Relaxed crystal structures

YGaTeO6 (P-31c), relaxed in r2SCAN:
{"group": "P-31c", "cell": {"a": 5.101, "c": 9.777}, "sites": [["Y", "2b", 0, 0, 0], ["Ga", "2c", "1/3", "2/3", 0.25], ["Te", "2d", "2/3", "1/3", 0.25], ["O", "12i", 0.0096, 0.3672, 0.6402]]}

YTiSbO6 (P-31c), relaxed in r2SCAN:
{"group": "P-31c", "cell": {"a": 5.173, "c": 9.72}, "sites": [["Y", "2b", 0, 0, 0], ["Ti", "2c", "1/3", "2/3", 0.25], ["Sb", "2d", "2/3", "1/3", 0.25], ["O", "12i", 0.0025, 0.3629, 0.1391]]}
